Relaxed structures: amorphous Ge33Te41S26

A learned potential made each cell by melting and quenching, and DFT then relaxed it at 0 K.

A cell of the glass, with its volume free (33 Ge, 26 S and 41 Te atoms), relaxed in r2SCAN+rVV10:
100
Lattice="14.5475 0 0 0 14.5475 0 0 0 14.5475" pbc="T T T"
S 7.706 5.883 0.035
Te 5.452 0.924 0.19
Ge 13.216 8.815 0.193
Ge 6.172 11.729 0.351
Te 9.147 9.432 0.458
Te 1.037 9.834 0.527
Ge 9.352 0.616 0.713
S 5.374 9.623 0.68
S 5.196 4.087 0.948
Te 0.533 0.692 1.31
Te 2.849 6.89 1.422
S 10.649 6.614 1.645
Te 11.769 12.208 1.688
Te 9.883 2.982 1.947
Ge 6.97 9.171 2.191
S 8.738 13.673 2.198
Te 0.68 3.177 2.448
Ge 12.222 8.111 2.389
Ge 6.554 13.118 2.438
Ge 4.759 5.546 2.569
S 3.89 1.233 2.876
Te 3.41 11.882 2.885
Ge 2.21 14.281 3.071
Te 6.748 6.968 3.569
Ge 1.711 7.71 3.595
S 10.889 9.499 3.585
Te 13.856 6.615 3.724
S 14.262 10.878 3.912
Te 7.203 11.003 3.985
Te 12.564 13.437 4.024
Ge 11.537 2.383 4.051
Ge 5.363 0.097 4.167
Te 7.212 2.032 4.16
Ge 1.744 10.128 4.151
Ge 14.139 2.065 4.612
Te 3.642 4.355 4.604
Te 10.397 0.215 5.046
S 1.775 14.184 5.251
Te 10.639 4.413 5.501
Ge 3.769 12.939 5.54
Te 2.959 6.88 5.737
Ge 11.183 9.231 5.829
S 14.457 4.023 5.889
Ge 6.085 3.531 6.162
S 9.666 7.621 6.291
Ge 14.065 11.069 6.318
S 10.466 11.234 6.589
S 13.139 8.857 6.7
Te 2.175 10.096 6.69
S 4.79 1.666 6.853
S 6.807 13.19 7.028
Ge 12.595 3.755 7.085
Te 8.546 2.181 7.559
S 7.157 9.784 7.584
Te 12.296 1.25 7.837
Ge 6.437 0.679 8.004
Ge 8.748 8.34 8.186
Te 1.371 2.068 8.407
Te 2.631 4.557 8.683
Ge 7.332 11.743 8.673
S 12.368 5.217 8.78
Ge 10.755 10.981 8.795
S 7.888 6.386 8.917
Te 4.234 7.538 9.066
S 12.733 11.718 9.543
S 9.254 12.43 9.625
Te 0.075 8.094 9.709
S 10.302 8.97 9.651
Te 9.109 3.164 10.078
Te 2.398 13.229 10.123
S 5.734 11.547 10.176
Te 5.489 0.825 10.384
Ge 12.586 1.84 10.382
Ge 6.312 6.821 10.476
Ge 1.376 0.992 10.732
Te 13.404 4.322 10.777
Ge 2.383 7.885 10.9
Ge 13.762 10.241 10.946
Ge 3.202 4.433 11.198
Te 10.3 1.022 11.326
Te 5.852 4.445 11.539
S 13.909 0.471 11.595
Ge 6.535 13.186 11.581
Ge 1.212 11.56 11.711
S 6.908 8.417 11.925
Te 10.447 6.365 12.027
Te 3.253 10.001 12.082
S 2.344 6.169 12.346
Te 2.382 2.459 12.647
Te 11.941 10.109 12.858
Ge 8.478 7.469 13.273
Te 8.269 11.62 13.314
Te 7.765 1.523 13.402
Te 4.484 13.117 13.393
Ge 5.474 5.914 13.997
S 13.704 6.709 14.089
Te 0.486 12.331 14.111
Ge 11.639 5.834 14.316
Te 11.638 14.252 14.382
Te 11.883 3.27 14.523

A cell of the glass, with its volume free (33 Ge, 26 S and 41 Te atoms), relaxed in r2SCAN+rVV10:
100
Lattice="14.6046 0 0 0 14.6046 0 0 0 14.6046" pbc="T T T"
Ge 8.712 4.589 0.147
Ge 3.685 0.74 0.196
Te 12.958 4.759 0.218
Te 0.203 12.889 0.274
Te 0.375 7.709 0.395
Ge 9.323 11.104 1.138
Te 1.812 9.953 1.224
Te 5.926 14.486 1.378
S 2.443 1.403 1.945
Ge 11.317 2.604 1.944
S 4.419 7.246 1.94
Te 11.323 9.629 1.925
S 12.951 0.953 2.318
S 9.275 5.162 2.281
Te 4.377 12.445 2.363
Te 5.638 3.429 2.746
Te 13.614 7.295 2.789
S 8.405 12.338 2.788
Ge 2.839 8.427 3.022
Te 12.562 11.812 3.094
S 2.152 4.797 3.446
Ge 4.273 5.526 3.353
Ge 2.943 14.342 3.361
Te 8.857 1.38 3.538
Ge 8.041 3.887 3.668
Te 7.587 8.483 3.652
S 11.909 3.654 3.985
Ge 1.239 6.779 4.01
S 0.92 13.57 4.022
Ge 12.954 1.754 4.374
Ge 8.05 10.887 4.47
S 3.754 9.76 4.599
Ge 5.479 8.424 5.126
S 0.29 2.338 5.335
S 6.308 12.066 5.327
S 4.66 6.358 5.423
Te 13.376 10.566 5.383
Te 3.768 0.737 5.637
S 9.949 10.99 5.595
S 11.979 0.248 5.77
Ge 1.202 0.368 5.805
Ge 9.972 1.195 5.912
Te 12.262 6.435 5.906
Ge 8.113 4.364 6.135
Ge 1.073 11.764 6.174
Te 0.478 6.893 6.526
S 8.56 14.253 6.741
S 6.242 3.371 6.767
S 7.917 6.349 7.039
S 6.137 8.992 7.231
Ge 5.947 11.201 7.328
Te 10.108 3.277 7.379
S 0.353 13.696 7.362
Ge 9.669 10.025 7.672
Ge 6.026 5.266 8.125
Te 11.531 7.933 8.08
Te 3.622 12.301 8.154
Te 2.951 7.787 8.293
Te 11.513 11.983 8.296
S 0.271 10.641 8.351
Te 3.179 4.034 8.463
Te 13.595 2.939 8.609
Ge 9.356 13.56 8.692
S 5.714 0.727 9.042
Ge 14.056 8.487 9.228
Ge 2.294 10.154 9.206
Te 1.487 2.057 9.352
Te 7.546 11.688 9.419
Ge 5.511 13.357 10.146
Ge 2.649 5.898 10.216
Ge 7.189 1.861 10.312
Te 7.383 4.376 10.315
Ge 5.419 8.064 10.423
Te 9.576 0.656 10.581
Te 13.751 13.62 10.792
Ge 13.249 4.155 10.859
Te 8.109 7.919 10.857
Ge 12.226 11.516 10.851
Te 10.892 5.19 10.989
S 13.115 9.489 11.144
Te 0.397 6.01 11.496
Te 2.129 10.118 11.777
Te 4.881 10.258 11.991
Te 4.317 6.298 12.108
Te 9.949 11.257 12.145
Ge 6.336 1.619 12.61
Te 5.927 13.611 12.763
Ge 13.338 2.909 12.984
S 0.63 1.736 13.118
Ge 13.81 14.58 13.211
Te 4.166 2.84 13.319
Ge 8.276 7.76 13.432
S 11.925 1.221 13.461
Te 2.593 13.315 13.488
Ge 10.754 5.426 13.581
S 10.441 7.62 14.046
S 7.064 5.991 14.177
Te 10.12 13.068 14.192
Te 8.311 2.028 14.361
Te 7.3 9.984 14.447

A cell of the glass, with its volume free (33 Ge, 26 S and 41 Te atoms), relaxed in r2SCAN+rVV10:
100
Lattice="14.5933 0 0 0 14.5933 0 0 0 14.5933" pbc="T T T"
S 6.931 1.306 0.056
S 2.964 7.869 0.2
S 12.345 11.501 0.176
Ge 4.996 2.294 0.495
Te 8.142 10.527 0.601
S 14.126 0.012 0.899
Te 1.683 11.539 1.248
Te 10.703 1.33 1.323
Te 9.737 6.513 1.444
Te 12.873 3.403 1.647
Te 7.755 4.57 1.563
Te 13.045 7.876 1.568
Ge 1.915 8.734 2.109
Ge 12.688 10.419 2.147
Te 1.165 4.368 2.374
Te 5.274 13.043 2.75
Ge 12.361 14.144 2.724
Te 5.022 2.909 3.045
Te 4.453 9.663 2.985
S 2.061 0.378 3.478
Te 0.079 11.534 3.505
Te 10.599 10.731 3.594
Ge 4.248 0.541 3.98
Te 3.697 7.173 4.017
Te 13.272 1.793 4.146
Ge 1.251 2.383 4.059
Te 12.281 6.774 4.104
Te 9.679 3.479 4.174
Te 8.34 8.326 4.173
Te 7.583 12.791 4.458
Ge 0.369 6.209 4.554
Ge 12.41 9.322 5.273
Te 7.11 2.057 5.391
Te 6.853 6.343 5.436
Te 10.512 14.286 5.379
Te 3.512 11.001 5.546
Te 7.608 10.48 5.922
Ge 2.819 8.558 6.132
Ge 8.925 4.96 6.175
Ge 1.703 3.465 6.27
S 3.692 4.559 6.29
S 14.459 4.705 6.269
Ge 10.969 2.201 6.407
S 13.743 12.292 6.434
Te 4.753 0.667 6.474
Te 0.306 8.259 6.967
Te 11.211 5.854 7.128
Te 10.83 8.57 7.386
Ge 11.649 12.919 7.468
Te 8.427 2.873 7.767
S 4.201 7.869 7.783
Ge 0.026 10.776 7.798
S 1.539 2.044 7.984
Ge 3.784 5.712 8.233
Te 2.564 11.138 8.333
Te 12.718 0.657 8.408
S 6.257 12.335 9.14
S 8.98 0.025 9.234
S 1.78 5.582 9.24
S 5.602 5.358 9.431
S 7.448 8.227 9.566
Ge 1.615 3.425 9.762
S 9.542 11.065 9.754
Te 2.507 13.746 9.814
Te 13.004 10.782 9.926
Ge 10.919 0.74 10.243
Te 13.016 6.645 10.158
Ge 8.209 12.783 10.175
Ge 5.468 7.501 10.489
S 10.617 2.906 10.577
Ge 4.802 12.917 10.728
S 14.298 3.01 10.868
Ge 13.917 13.361 10.865
S 3.427 3.12 11.015
Te 2.232 8.748 10.968
Ge 8.463 9.539 11.036
Ge 14.252 8.754 11.063
S 5.493 0.332 11.574
Ge 3.257 0.998 11.698
S 8.073 4.396 11.966
Ge 13.869 4.949 11.986
Te 10.304 8.173 12.248
Te 11.586 13.771 12.243
S 8.026 13.028 12.41
Te 4.644 11.02 12.524
S 0.723 12.698 12.61
Ge 9.723 2.967 12.764
Ge 7.262 10.921 12.786
S 1.14 5.386 13.151
Ge 1.45 7.62 13.212
S 14.081 8.733 13.332
Te 6.266 7.424 13.551
Ge 6.862 4.893 13.746
Te 11.864 4.874 13.664
S 4.747 4.12 13.83
Ge 5.728 14.037 13.917
Ge 12.729 1.364 14.057
Ge 8.675 8.13 14.267
Te 3.015 0.717 14.361
Ge 14.295 12.572 14.547

A cell of the glass, with its volume free (33 Ge, 26 S and 41 Te atoms), relaxed in r2SCAN+rVV10:
100
Lattice="14.7423 0 0 0 14.7423 0 0 0 14.7423" pbc="T T T"
S 11.128 8.342 0.102
Ge 13.385 3.606 0.186
Te 9.393 5.072 0.327
Ge 9.681 13.528 0.504
Te 5.977 2.423 0.601
S 0.684 4.538 0.57
S 7.501 13.054 0.662
Ge 7.613 10.842 1.038
S 0.566 8.25 1.446
Ge 14.705 12.471 1.524
Ge 11.103 9.691 1.878
S 14.594 14.673 1.946
S 12.519 2.811 2.092
Ge 0.757 6.113 2.149
S 5.64 10.599 2.076
Ge 5.311 8.39 2.204
S 1.822 11.501 2.352
S 7.131 7.088 2.528
Ge 12.568 11.626 2.47
S 9.058 10.31 2.618
S 4.734 14.048 2.617
Te 11.052 13.718 2.733
Te 3.02 5.689 3.434
S 11.636 8.197 3.441
Ge 2.874 13.143 3.477
Ge 14.002 3.495 3.616
S 13.9 5.738 3.69
Ge 1.136 0.087 3.751
Te 1.726 2.609 3.778
Te 3.508 8.291 4.1
S 13.31 11.175 4.552
Te 8.021 13.626 4.609
Ge 7.407 6.793 4.769
Ge 5.488 14.032 4.756
S 6.012 5.078 5.136
Ge 11.907 9.568 5.201
S 4.833 1.328 5.516
Te 9.866 5.973 5.466
Te 12.672 2.462 5.642
Te 3.802 12.258 5.729
S 0.223 14.117 5.664
S 10.054 10.632 5.906
Te 6.768 9.057 5.969
Te 8.971 2.78 6.119
Ge 8.359 0.289 6.806
Ge 0.004 1.265 6.823
Ge 7.022 4.241 6.98
Ge 0.342 7.352 7.168
Te 12.561 8.466 7.36
Ge 4.193 8.783 7.402
Ge 9.01 9.284 7.384
Te 1.946 2.847 7.539
Ge 5.071 1.191 7.749
Te 13.213 4.413 7.783
Te 3.475 6.185 7.762
Te 1.345 9.884 7.801
Ge 9.394 6.876 7.894
S 10.089 14.116 7.915
S 6.697 14.495 8.228
S 5.68 3.233 8.438
S 7.43 5.906 8.423
S 13.879 0.477 8.669
Te 5.319 11.659 9.149
Ge 3.076 1.245 9.256
Ge 12.61 2.278 9.503
Te 12.823 12.151 9.594
Te 14.24 6.573 9.674
Te 8.736 10.543 9.653
Ge 2.358 9.16 10.044
Te 1.876 13.791 9.971
Ge 9.744 0.09 10.051
Te 5.02 9.067 10.104
Te 9.754 2.71 10.281
Te 10.405 6.554 10.309
Te 3.937 5.641 10.436
Ge 1.754 6.963 10.905
Ge 10.401 9.073 11.024
Ge 4.181 13.052 11.095
Te 12.85 9.974 11.227
Te 12.067 14.295 11.195
Te 14.233 3.448 11.335
S 1.46 10.749 11.302
Te 5.758 0.343 11.594
Te 7.416 3.389 11.648
Te 8.131 13.6 11.681
Te 2.951 1.805 11.975
S 0.877 7.072 12.969
Te 11.596 4.808 13.398
Ge 9.837 9.576 13.442
Te 14.315 1.668 13.45
Ge 2.075 10.737 13.478
Te 4.357 11.941 13.452
Te 4.225 3.67 13.634
Te 11.001 11.907 13.657
Te 0.034 12.307 13.724
S 7.65 9.555 13.954
Ge 8.217 2.942 14.089
Ge 1.989 8.387 14.423
Te 10.189 1.232 14.457
Te 4.4 7.392 14.688

A cell of the glass, with its volume free (33 Ge, 26 S and 41 Te atoms), relaxed in r2SCAN+rVV10:
100
Lattice="14.458 0 0 0 14.458 0 0 0 14.458" pbc="T T T"
Te 9.151 2.834 0.028
Te 12.856 1.064 0.207
Te 9.612 9.281 0.315
Te 14.215 6.817 0.473
Te 5.14 0.953 0.798
Ge 3.215 9.855 0.969
Ge 0.757 12.555 1.112
Te 8.785 13.224 1.099
Ge 7.716 1.076 1.247
Ge 7.804 4.721 1.258
S 1.064 10.311 1.426
Te 12.664 13.008 1.395
S 3.449 7.682 1.51
Ge 10.97 5.866 1.851
Te 4.904 11.686 1.866
S 5.774 4.194 2.052
Te 12.431 7.993 2.177
Te 2.032 3.321 2.285
Ge 0.264 5.18 2.433
Te 12.389 3.887 2.868
S 9.002 5.764 2.878
Te 2.212 13.74 2.966
S 8.06 1.698 3.414
S 8.738 10.492 3.376
S 6.38 7.694 3.555
Ge 4.138 7.768 3.675
Ge 8.282 12.74 3.732
Ge 6.277 2.968 3.862
S 0.473 6.301 4.341
Ge 5.823 14.151 4.281
Te 0.329 0.721 4.37
Te 13.421 10.912 4.425
Ge 5.009 10.993 4.422
S 4.564 1.702 4.478
Te 10.694 14.074 4.494
Ge 7.098 9.568 4.615
S 3.353 9.555 4.737
S 10.495 8.037 4.861
Ge 2.607 6.274 5.06
S 6.971 4.379 5.413
Ge 11.162 3.841 5.483
S 3.149 4.166 5.522
S 4.495 12.725 5.7
Ge 11.7 12.132 5.985
Ge 8.855 8.777 6.214
Ge 10.906 6.296 6.309
Te 1.011 11.146 6.305
Ge 0.302 13.616 6.46
Te 9.583 1.084 6.744
Ge 5.106 4.235 6.71
Te 7.062 14.346 6.777
S 1.839 7.327 6.901
Te 13.371 3.417 7.03
Te 9.647 11.079 7.341
S 12.743 13.496 7.496
S 5.307 6.336 7.569
S 12.544 7.146 7.621
Te 8.719 6.708 7.755
Ge 5.971 2.158 8.018
Te 1.783 0.177 8.362
Ge 3.297 6.688 8.443
S 13.185 10.139 8.746
Te 8.218 3.222 8.853
Ge 13.567 5.529 8.89
Ge 12.08 2.069 9.133
Te 6.916 9.775 9.318
S 2.638 4.767 9.404
Te 2.024 12.095 9.363
S 3.275 8.685 9.485
Ge 11.191 9.104 9.454
Te 9.867 13.254 9.746
Ge 0.077 8.48 9.972
Ge 13.765 11.953 10.144
Te 6.058 12.385 10.147
Te 5.048 1.084 10.219
Te 11.465 4.453 10.483
Te 14.356 1.731 10.816
Ge 7.225 2.407 11.289
S 8.996 7.285 11.412
S 5.114 6.493 11.51
Ge 8.274 9.436 11.458
Te 10.407 11.124 11.477
Ge 3.243 5.197 11.552
Ge 3.565 8.084 11.638
Te 12.498 8.031 11.746
Te 9.257 0.6 11.827
S 1.807 6.82 12.246
Te 14.372 10.132 12.267
Ge 13.172 14.042 12.401
Te 13.439 3.874 12.458
Ge 7.584 12.687 12.561
Te 3.867 10.351 12.833
Te 1.255 13.138 13.053
Te 5.109 13.683 13.077
Te 3.952 3.347 13.191
Ge 9.124 7.038 13.645
Te 7.024 9.845 13.754
S 10.773 5.553 14.069
Te 1.497 2.372 14.195
S 7.128 6.204 14.216

A cell of the glass, with its volume free (33 Ge, 26 S and 41 Te atoms), relaxed in r2SCAN+rVV10:
100
Lattice="14.4576 0 0 0 14.4576 0 0 0 14.4576" pbc="T T T"
Te 13.38 7.176 0.303
Ge 9.398 9.761 0.32
S 10.798 4.939 0.382
Te 5.36 6.788 0.516
S 1.85 0.473 0.594
Te 12.75 1.405 0.864
Ge 6.971 12.272 0.943
Ge 3.56 5.018 1.235
Ge 6.522 3.046 1.642
Te 10.09 1.287 1.672
Te 13.75 9.98 1.75
S 9.731 8.172 1.889
Te 3.79 9.662 1.864
Te 9.676 11.86 2.003
Ge 10.005 3.815 2.2
S 7.018 1.023 2.358
S 4.49 3.394 2.479
Te 13.801 3.448 2.458
Te 1.727 6.187 2.635
S 7.917 4.479 2.673
Te 0.102 12.491 2.69
Ge 3.307 12.075 2.956
Ge 7.128 7.2 3.532
Ge 9.272 9.704 3.509
Ge 5.088 0.615 3.68
Ge 3.28 8.01 3.775
Te 6.042 12.504 3.808
Te 11.523 4.754 4.107
S 7.196 9.466 4.221
Te 11.703 14.41 4.927
Te 4.963 6.613 5.112
Te 13.11 12.145 5.085
Te 1.471 9.191 5.227
Te 2.305 0.441 5.254
Te 2.4 3.249 5.334
S 12.606 8.493 5.251
Te 9.287 6.268 5.433
Ge 10.397 8.664 5.466
Te 2.861 11.533 5.581
S 8.692 1.275 5.651
Ge 6.374 1.361 5.776
S 8.732 12.034 6.281
Te 0.062 5.646 6.431
Ge 6.396 11.953 6.417
Te 13.115 1.722 6.7
Te 6.229 3.703 6.897
Ge 8.699 14.108 7.149
Ge 13.294 7.789 7.301
Te 0.623 0.122 7.512
Te 3.553 3.542 7.833
Te 9.981 9.768 7.827
Te 5.416 10.063 7.9
Te 6.139 14.194 7.921
S 14.379 9.455 8.347
Te 7.236 6.832 8.364
S 10.399 14.131 8.572
Te 0.327 4.216 8.758
Te 2.775 7.634 8.845
Te 11.19 7.427 8.865
Te 10.501 3.796 9.098
Ge 7.315 9.335 9.71
Ge 5.033 6.772 9.802
Ge 7.728 4.518 9.876
Ge 9.945 1.354 9.981
Te 13.318 12.674 10.085
Ge 13.079 9.214 10.295
S 2.545 12.946 10.317
Ge 1.636 5.821 10.56
Te 7.493 1.477 10.746
S 5.976 12.393 10.997
Te 4.776 4.485 11.05
S 14.129 7.109 11.063
Ge 3.256 9.341 11.206
S 5.543 8.392 11.29
Te 11.95 4.385 11.415
S 9.412 12.092 11.444
S 0.699 1.351 11.668
Ge 0.822 13.514 11.727
S 11.219 0.951 11.793
Ge 11.38 13.17 11.765
Ge 4.088 13.267 11.902
Ge 7.715 13.538 11.879
Te 8.558 5.986 12.142
S 4.328 0.999 12.379
S 0.173 10.256 12.447
Te 10.922 9.321 12.689
S 2.683 7.756 12.897
Ge 9.824 3.672 13.032
Ge 0.5 8.048 12.953
Ge 2.299 1.585 13.218
Ge 6.29 5.153 13.168
Te 2.04 4.156 13.681
S 3.599 12.035 13.671
Ge 12.848 10.642 13.842
S 12.265 12.834 13.823
S 6.661 3.048 13.883
Te 6.999 9.977 13.948
S 7.548 14.036 14.002
Ge 1.422 12.783 14.214
Ge 13.169 4.371 14.393
